Relaxed surfaces of Mn3IrSi (P213)

Miller indices refer to the conventional cell with roughly a = 6.5 Å. A slab's termination, or an adsorbate's site, needn't be the most stable one. Unless it was free, the lattice is the bulk crystal's, which may come from another functional.

A (111) slab (12 Ir, 36 Mn and 12 Si atoms, net moment 44.4 μB), relaxed in r2SCAN with the first 23 atoms held:
60
Lattice="9.1691 0 0 -4.5013 8.0447 0 0 0 25.6054" pbc="T T F"
Mn 6.311 2.984 10.927
Mn 3.572 3.66 10.912
Mn 4.302 1.021 10.968
Si 6.929 0.529 11.504
Si 1.821 1.499 11.48
Si 5.347 5.592 11.581
Ir -4.421 7.929 11.945
Mn 2.866 5.904 12.209
Mn -0.557 2.514 12.251
Mn -1.767 7.254 12.295
Si 0.239 5.229 12.482
Ir 1.859 3.463 12.941
Ir -2.081 4.59 12.93
Ir 0.808 7.524 12.997
Mn 4.434 4.026 13.439
Mn 3.596 1.449 13.524
Mn 6.281 2.033 13.494
Mn -3.614 6.504 14.142
Mn 3.224 7.838 14.127
Mn 0.857 1.198 14.152
Mn -0.2 3.633 14.735
Mn 1.81 5.596 14.694
Mn -0.93 6.272 14.679
Mn 1.548 0.581 7.251
Mn 4.419 6.626 7.473
Si -2.237 6.018 7.733
Si 0.647 3.019 7.926
Si 1.835 6.889 7.887
Ir 0.052 5.323 8.198
Mn -1.843 3.304 8.281
Mn 2.727 4.576 8.37
Mn -0.564 7.919 8.458
Si 4.735 2.589 8.789
Ir 6.334 0.851 9.175
Ir 2.452 1.994 9.182
Ir 5.3 4.881 9.237
Mn -0.29 1.359 9.581
Mn -2.904 7.465 9.753
Mn 3.538 6.783 9.879
Mn -1.453 5.233 10.334
Mn 0.898 3.885 10.383
Mn 0.837 6.616 10.393
Si 6.49 4.094 15.22
Si 5.333 0.155 15.324
Si 2.45 3.168 15.26
Ir 4.734 2.498 15.699
Mn 7.374 1.807 16.003
Mn 2.852 0.464 16.165
Mn 4.094 5.147 16.189
Si -4.294 7.796 16.418
Ir -2.632 6.057 16.588
Ir 0.782 2.11 16.66
Ir 2.519 7.219 16.714
Mn -0.103 6.569 17.175
Mn -0.85 4.098 17.281
Mn 1.745 4.68 17.284
Mn 5.374 0.947 17.827
Mn 3.113 2.524 17.82
Mn 5.802 3.733 17.837
Mn 8.073 1.181 18.288

A (111) slab (12 Ir, 36 Mn and 12 Si atoms, net moment 44.6 μB), relaxed in r2SCAN with the first 20 atoms held:
60
Lattice="9.1691 0 0 -4.5013 8.0447 0 0 0 25.0938" pbc="T T F"
Mn 6.311 2.984 10.942
Mn 3.572 3.66 10.927
Mn 4.302 1.021 10.983
Si 6.929 0.529 11.519
Si 1.821 1.499 11.495
Si 5.347 5.592 11.597
Ir -4.421 7.929 11.96
Mn 2.866 5.904 12.224
Mn -0.557 2.514 12.266
Mn -1.767 7.254 12.31
Si 0.239 5.229 12.497
Ir -2.081 4.59 12.946
Ir 1.859 3.463 12.956
Ir 0.808 7.524 13.012
Mn 3.596 1.449 13.539
Mn 6.281 2.033 13.51
Mn 4.434 4.026 13.455
Mn 3.224 7.838 14.142
Mn 0.857 1.198 14.167
Mn -3.614 6.504 14.157
Mn 1.572 0.468 7.211
Mn 8.098 0.875 7.264
Mn 4.486 6.426 7.278
Si -2.207 6.034 7.765
Si 1.895 6.891 7.823
Si 0.619 2.957 7.904
Ir 0.076 5.318 8.202
Mn -1.842 3.358 8.343
Mn 2.707 4.579 8.441
Mn -0.526 7.932 8.433
Si 4.696 2.611 8.803
Ir 6.333 0.918 9.172
Ir 2.423 1.978 9.183
Ir 5.301 4.885 9.258
Mn -0.266 1.445 9.752
Mn 3.616 6.896 9.773
Mn -2.844 7.483 9.803
Mn 0.873 3.889 10.388
Mn -1.44 5.251 10.35
Mn 0.893 6.629 10.37
Mn -0.241 3.631 14.699
Mn 1.767 5.599 14.724
Mn -0.941 6.329 14.674
Si 6.482 4.134 15.236
Si 5.33 0.177 15.322
Si 2.481 3.16 15.262
Ir 4.771 2.512 15.73
Mn 7.438 1.778 16.134
Mn 4.064 5.195 16.119
Mn 2.863 0.502 16.196
Si -4.339 7.902 16.477
Ir 0.826 2.203 16.623
Ir -2.667 6.137 16.585
Ir 2.498 7.207 16.671
Mn -0.866 4.152 17.203
Mn -0.119 6.61 17.203
Mn 1.766 4.719 17.38
Mn 5.403 0.967 17.833
Mn 3.142 2.569 17.84
Mn 5.702 3.905 17.828

A (110) slab (12 Ir, 36 Mn and 12 Si atoms, net moment 46.7 μB), relaxed in r2SCAN:
60
Lattice="6.4244 0 0 0 9.3008 0 0 0 28.3036" pbc="T T F"
Mn 0.367 2.993 7.157
Mn 4.924 8.199 7.624
Mn 4.423 1.769 7.996
Mn 5.399 5.327 7.97
Si 0.424 0.675 8.334
Ir 3.025 6.507 8.508
Si 1.352 4.735 8.834
Ir 2.092 2.386 9.014
Mn 2.762 9.084 8.988
Mn 0.642 7.453 9.118
Mn 3.796 4.275 9.729
Mn 5.98 2.768 9.872
Ir 5.263 0.06 10.104
Si 4.581 7.068 10.104
Ir 6.153 5.344 10.648
Si 3.735 1.803 10.729
Mn 1.178 0.889 11.018
Mn 2.278 6.146 11.07
Mn 1.626 3.521 11.419
Mn 0.229 7.826 11.795
Mn 3.315 8.617 11.822
Mn 4.805 3.618 12.199
Mn 4.446 6.282 12.614
Mn 5.437 0.851 12.662
Si 0.526 5.358 12.934
Ir 2.875 1.757 12.981
Si 1.248 0.045 13.622
Ir 2.108 7.075 13.653
Mn 0.572 2.813 13.795
Mn 2.759 4.391 13.781
Mn 5.971 7.454 14.523
Mn 3.785 9.032 14.509
Si 4.46 2.5 14.682
Ir 5.321 4.77 14.651
Ir 6.087 0.788 15.323
Si 3.738 6.487 15.37
Mn 2.225 1.693 15.642
Mn 1.234 5.563 15.689
Mn 1.592 8.227 16.105
Mn 0.103 3.228 16.481
Mn 3.442 4.019 16.508
Mn 4.838 8.324 16.885
Mn 5.49 5.7 17.233
Mn 4.391 1.655 17.286
Si 0.523 0.742 17.575
Ir 2.941 6.501 17.656
Ir 2.051 2.484 18.199
Si 1.369 4.777 18.2
Mn 2.767 9.077 18.432
Mn 0.584 7.571 18.575
Mn 3.855 4.392 19.186
Ir 5.304 0.158 19.29
Mn 5.974 2.762 19.315
Si 4.564 7.11 19.47
Ir 6.237 5.338 19.796
Si 3.637 1.87 19.97
Mn 1.211 0.776 20.307
Mn 2.187 6.519 20.333
Mn 1.712 3.647 20.68
Mn 3.579 8.853 21.146

A (100) slab (8 Ir, 24 Mn and 8 Si atoms, net moment 30.9 μB), relaxed in r2SCAN:
40
Lattice="6.4244 0 0 0 6.5421 0 0 0 26.9341" pbc="T T F"
Mn 4.583 0.689 7.211
Si 0.512 6.149 7.453
Mn 2.885 5.157 7.835
Mn 0.628 3.505 8.072
Ir 2.114 1.209 8.157
Mn 4.055 2.972 8.731
Ir 5.229 5.354 8.984
Mn 6.165 1.315 9.389
Si 3.609 0.459 9.804
Mn 1.362 5.627 9.883
Mn 1.906 2.58 10.383
Si 6.05 3.716 10.557
Mn 3.555 4.601 10.977
Ir 4.424 2.084 11.371
Mn 5.715 6.279 11.521
Mn 2.47 0.293 12.095
Ir 1.213 4.467 12.286
Mn 0.322 1.965 12.643
Si 2.839 2.82 13.06
Mn 5.075 4.094 13.162
Mn 4.562 0.823 13.772
Si 0.373 6.091 13.874
Mn 2.891 5.236 14.291
Ir 1.999 1.196 14.648
Mn 0.742 3.564 14.839
Mn 3.922 3.008 15.413
Ir 5.213 5.355 15.563
Mn 6.082 1.33 15.957
Si 3.586 0.445 16.377
Mn 1.306 5.851 16.551
Mn 1.85 2.356 17.051
Si 6.028 3.73 17.13
Mn 3.472 4.586 17.545
Ir 4.407 2.083 17.95
Mn 5.581 6.243 18.203
Ir 1.099 4.48 18.777
Mn 2.584 0.234 18.862
Mn 0.327 1.886 19.099
Si 2.7 2.878 19.481
Mn 5.053 3.96 19.723

A (221) slab (20 Ir, 60 Mn and 20 Si atoms, net moment 75.9 μB), relaxed in r2SCAN with the first 34 atoms held:
100
Lattice="9.3008 0 0 -4.6016 13.6644 0 0 0 24.8494" pbc="T T F"
Mn 6.259 1.226 10.556
Mn 7.835 3.44 10.584
Mn 6.243 5.769 10.599
Ir 4.759 11.659 10.646
Mn 3.552 1.961 10.724
Mn -1.846 10.999 10.731
Ir -2.214 8.289 10.774
Si -2.821 13.385 10.763
Mn 0.887 4.789 10.961
Mn 4.39 7.728 11.131
Ir 0.771 11.137 11.533
Mn 8.612 0.431 11.709
Si 5.366 3.5 11.766
Mn -0.259 6.985 12.149
Mn 5.603 9.835 12.393
Mn -1.008 12.869 12.548
Ir 1.774 1.28 12.613
Si 0.056 3.024 12.647
Mn 2.804 3.736 12.61
Si 2.488 6.415 12.577
Mn 1.657 8.849 12.743
Ir 4.759 5.618 12.833
Mn 3.233 11.063 12.771
Mn 1.641 13.393 12.785
Mn 7.455 4.958 12.918
Si 6.479 7.344 12.949
Mn -1.049 9.584 12.911
Ir 7.087 2.248 12.96
Mn -3.714 12.412 13.147
Mn 4.39 1.687 13.317
Ir 0.771 5.096 13.719
Mn 4.01 8.054 13.895
Si 0.764 11.123 13.952
Mn -0.259 0.944 14.335
Mn -0.603 12.718 7.297
Ir 5.467 9.519 7.383
Si 0.705 1.999 7.638
Mn 4.461 5.47 7.896
Mn 1.104 8.471 8.081
Mn 3.452 11.134 8.059
Mn 7.448 2.136 8.175
Si 4.719 1.401 8.327
Mn -1.438 9.452 8.311
Mn -3.006 11.795 8.322
Si 7.136 4.855 8.351
Mn 6.214 7.266 8.382
Ir 1.776 13.309 8.357
Mn 2.758 3.384 8.453
Ir 0.093 4.082 8.519
Si 1.841 5.793 8.535
Mn 3.598 7.999 8.466
Ir 2.408 0.682 8.611
Mn 8.978 0.024 8.872
Mn 0.796 10.911 8.861
Ir 5.36 3.471 9.304
Mn -0.6 6.583 9.326
Si 5.354 9.557 9.655
Mn -0.262 13.061 10.021
Mn 0.903 2.231 10.247
Mn 3.591 5.213 10.391
Ir 1.802 7.305 10.441
Mn 2.781 9.767 10.389
Si 2.503 12.435 10.422
Si 0.061 9.049 10.475
Mn 5.567 3.77 14.583
Mn -1.019 6.826 14.74
Si 2.466 0.37 14.773
Ir -2.834 8.9 14.784
Si 4.752 10.656 14.816
Mn -1.8 11.354 14.779
Mn 1.695 2.788 14.874
Mn 3.235 5.078 14.963
Mn 1.667 7.375 14.993
Ir 0.15 13.228 15.001
Si 6.476 1.312 15.1
Mn -1.034 3.544 15.122
Ir 2.488 9.893 15.087
Mn 2.82 12.593 15.18
Mn 5.586 6.348 15.405
Mn -0.24 9.306 15.572
Ir -3.845 12.679 15.95
Mn 4.048 1.989 16.167
Si 0.734 5.171 16.169
Mn 4.388 8.583 16.53
Mn 0.875 11.299 16.764
Mn 8.365 0.838 16.873
Ir 6.541 2.837 16.932
Si 4.724 4.434 17.014
Mn 7.381 5.315 17.025
Si -2.22 7.886 16.95
Mn -2.829 10.373 17.042
Ir 2.384 3.813 17.116
Ir 0.116 7.234 17.11
Mn -1.428 12.833 17.093
Mn 1.573 1.342 17.15
Si 1.888 8.926 17.283
Mn 3.639 11.207 17.324
Mn 5.855 0.204 17.402
Mn 2.86 6.437 17.395
Mn -0.234 3.3 17.83

A (210) slab (16 Ir, 48 Mn and 16 Si atoms, net moment 60.9 μB), relaxed in r2SCAN with the first 30 atoms held:
80
Lattice="6.4244 0 0 0 14.6595 0 0 0 25.8796" pbc="T T F"
Ir 5.215 11.701 10.939
Si 3.586 13.528 10.891
Mn 0.719 9.731 11.09
Ir 1.21 3.565 11.347
Mn 4.565 6.828 11.368
Ir 4.422 1.031 11.583
Mn 1.353 12.427 11.561
Mn 3.931 9.524 11.839
Si 0.374 5.727 12.038
Ir 2.002 7.554 11.99
Mn 5.071 3.634 12.301
Mn 0.308 1.508 12.819
Si 2.839 2.442 12.789
Mn 2.905 5.149 12.773
Mn 5.705 13.675 12.801
Mn 6.117 8.267 13.107
Si 6.051 10.974 13.09
Mn 3.52 11.909 13.061
Mn 2.493 14.401 13.079
Mn 1.859 9.782 13.579
Si 3.586 7.689 13.842
Ir 5.215 5.862 13.89
Mn 0.719 3.892 14.04
Mn 4.565 0.989 14.318
Ir 1.21 12.385 14.297
Mn 1.353 6.588 14.511
Ir 4.422 9.852 14.533
Mn 3.931 3.685 14.79
Ir 2.002 1.715 14.94
Si 0.374 14.548 14.988
Mn 2.165 11.561 7.206
Mn 6.077 5.383 7.279
Si 6.036 8.02 7.328
Mn 3.625 9.16 7.333
Mn 1.924 6.831 7.644
Si 3.6 4.696 8.029
Mn 0.536 0.781 8.082
Ir 5.272 2.965 8.109
Ir 1.236 9.421 8.409
Mn 4.569 12.566 8.427
Mn 1.414 3.453 8.537
Mn 3.898 0.728 8.7
Ir 4.36 6.878 8.698
Ir 2.044 13.421 9.054
Si 0.469 11.595 9.196
Mn 5.124 9.503 9.338
Mn 2.931 10.988 9.818
Mn 5.744 4.858 9.866
Mn 0.303 7.347 9.868
Si 2.828 8.329 9.852
Mn 2.428 5.586 10.106
Si 6.05 2.14 10.165
Mn 3.551 3.129 10.156
Mn 6.111 14.116 10.153
Mn 1.885 0.999 10.559
Mn 5.097 12.417 15.32
Mn 0.339 10.287 15.723
Si 2.837 11.276 15.714
Mn 2.899 13.96 15.726
Mn 5.64 7.83 15.774
Si 6.04 5.087 16.028
Mn 3.515 6.069 16.012
Mn 2.532 8.558 16.014
Mn 6.143 2.428 16.061
Mn 1.911 3.913 16.542
Si 3.681 1.821 16.683
Ir 5.256 14.654 16.826
Ir 1.148 6.538 17.181
Mn 0.686 12.688 17.18
Mn 4.626 9.963 17.342
Mn 1.356 0.85 17.453
Ir 4.448 3.995 17.47
Ir 2.06 10.451 17.77
Mn 3.748 12.635 17.797
Si 0.388 8.72 17.851
Mn 5.136 6.585 18.236
Mn 0.413 4.257 18.546
Si 2.823 5.397 18.552
Mn 2.865 8.033 18.601
Mn 5.378 1.856 18.674

A (201) slab (16 Ir, 48 Mn and 16 Si atoms, net moment 59.9 μB), relaxed in r2SCAN with the first 28 atoms held:
80
Lattice="6.5421 0 0 0 14.4498 0 0 0 25.6484" pbc="T T F"
Si 0.469 2.835 10.704
Mn 3.533 14.033 10.757
Si 3.74 5.398 11.11
Mn 0.261 8.649 11.057
Mn 4.087 11.427 11.293
Ir 1.184 0.643 11.503
Si 6.073 13.287 11.452
Mn 3.01 2.703 11.715
Ir 5.358 3.926 12.144
Mn 1.316 4.905 12.213
Mn 2.455 7.336 12.222
Mn 5.226 1.268 12.259
Mn 5.726 6.608 12.531
Mn 4.587 9.04 12.541
Mn 1.955 12.677 12.494
Ir 2.087 10.019 12.61
Mn 6.281 11.242 13.039
Si 2.802 0.658 13.301
Ir 4.455 13.302 13.251
Mn 0.816 2.518 13.46
Si 0.469 8.547 13.643
Mn 3.533 5.296 13.697
Si 3.74 11.11 14.05
Mn 0.261 14.362 13.996
Mn 4.087 2.69 14.232
Si 6.073 4.55 14.391
Ir 1.184 6.355 14.442
Mn 3.01 8.415 14.654
Mn 6.139 14.351 7.202
Si 2.641 3.55 7.4
Ir 4.33 1.871 7.601
Mn 1.239 5.701 7.57
Mn 3.477 8.345 7.869
Mn 0.093 3.105 8.033
Si 0.447 11.515 7.959
Mn 4.101 5.609 8.255
Si 3.698 14.152 8.253
Si 6.105 7.545 8.493
Ir 1.172 9.348 8.614
Mn 2.992 11.473 8.621
Mn 2.164 1.606 9.143
Ir 5.336 12.685 9.215
Mn 5.218 10.004 9.33
Mn 1.339 13.555 9.307
Mn 5.805 0.923 9.596
Mn 4.534 3.269 9.663
Ir 2.088 4.317 9.714
Mn 1.966 6.958 9.68
Mn 6.248 5.478 10.027
Ir 4.485 7.557 10.312
Si 2.821 9.377 10.354
Mn 0.872 11.254 10.536
Ir 5.353 9.624 15.055
Mn 1.334 10.585 15.171
Mn 2.514 13.058 15.181
Mn 5.215 6.953 15.277
Mn 4.594 0.335 15.451
Ir 2.065 1.278 15.517
Mn 1.981 3.918 15.453
Mn 5.672 12.326 15.461
Mn 6.265 2.538 15.956
Si 2.861 6.33 16.143
Ir 4.48 4.518 16.214
Mn 0.625 8.192 16.507
Si 0.496 14.333 16.652
Mn 3.575 11.151 16.776
Si 3.675 2.325 16.999
Mn 0.386 5.458 16.971
Ir 1.183 12.119 17.224
Mn 4.22 8.572 17.278
Si 5.99 10.408 17.316
Mn 2.979 14.117 17.706
Ir 5.374 0.968 17.9
Mn 1.26 2.236 17.974
Mn 4.762 6.259 18.246
Ir 2.202 7.062 18.181
Mn 1.904 9.721 18.228
Mn 5.353 12.848 18.164
Mn 2.693 4.506 18.279
Mn 5.52 3.51 18.552

A (211) slab (16 Ir, 48 Mn and 16 Si atoms, net moment 58.8 μB), relaxed in r2SCAN with the first 31 atoms held:
80
Lattice="9.1691 0 0 0.1664 11.3026 0 0 0 24.6373" pbc="T T F"
Mn 6.469 6.944 10.329
Mn 1.071 3.12 10.372
Ir 8.527 5.153 10.532
Mn 4.867 0.658 10.786
Si 9.096 7.488 10.811
Mn 3.811 3.148 11.048
Si 7.348 0.036 11.109
Ir 2.248 7.942 11.447
Si 2.24 0.943 11.455
Mn 6.112 4.481 11.493
Mn 0.724 10.125 11.498
Ir 7.477 9 11.833
Mn 3.781 5.733 11.951
Ir 9.089 1.404 12.086
Mn 4.902 8.304 12.115
Si 8.49 3.728 12.522
Mn 1.096 5.773 12.535
Mn 6.435 1.923 12.641
Mn 7.526 6.406 12.774
Mn 3.055 10.164 12.831
Mn 1.801 3.226 13.01
Mn 5.739 10.705 13.053
Ir 3.86 1.435 13.213
Si 4.429 3.77 13.492
Mn 0.366 8.243 13.467
Mn 8.479 10.733 13.729
Si 2.847 7.621 13.79
Ir 6.749 4.224 14.128
Si 6.908 8.528 14.136
Mn 1.444 0.763 14.174
Mn 5.225 6.407 14.179
Mn 6.478 9.598 7.152
Si 8.705 11.183 7.242
Mn 1.107 1.978 7.283
Mn 7.649 2.423 7.418
Mn 3.066 6.403 7.478
Mn 1.983 10.578 7.557
Mn 5.799 7.009 7.787
Ir 4.038 8.891 7.968
Mn 0.316 4.32 8.11
Si 4.617 11.202 8.199
Mn 8.514 6.835 8.342
Si 2.798 3.743 8.489
Mn 5.229 2.591 8.749
Si 6.954 4.687 8.654
Ir 6.732 0.393 8.791
Mn 1.603 8.235 8.823
Ir 2.837 1.381 9.125
Mn 8.418 9.442 9.201
Ir 4.593 5.13 9.336
Mn 0.246 0.672 9.479
Mn 1.916 5.674 9.913
Si 3.999 7.451 9.874
Mn 5.764 9.54 9.909
Mn 3.002 10.138 10.1
Mn 7.529 2.602 10.177
Ir 2.819 5.274 14.456
Mn 8.36 2.046 14.615
Mn 0.27 4.589 14.764
Ir 4.581 8.997 14.78
Si 3.853 0.038 15.14
Mn 5.647 2.018 15.121
Mn 1.924 9.488 15.417
Mn 2.917 2.703 15.502
Mn 7.564 6.358 15.636
Mn 1.034 6.981 15.803
Ir 8.503 9 15.767
Mn 6.437 10.748 15.929
Mn 4.897 4.548 16.212
Mn 3.642 7.059 16.386
Si 9.145 11.227 16.374
Si 7.375 3.833 16.496
Ir 2.134 0.457 16.696
Si 2.377 4.815 16.815
Mn 6.145 8.149 16.752
Ir 7.335 1.547 16.97
Mn 0.668 2.589 16.98
Ir 9.217 5.082 17.232
Mn 4.057 9.91 17.295
Mn 4.642 1.301 17.39
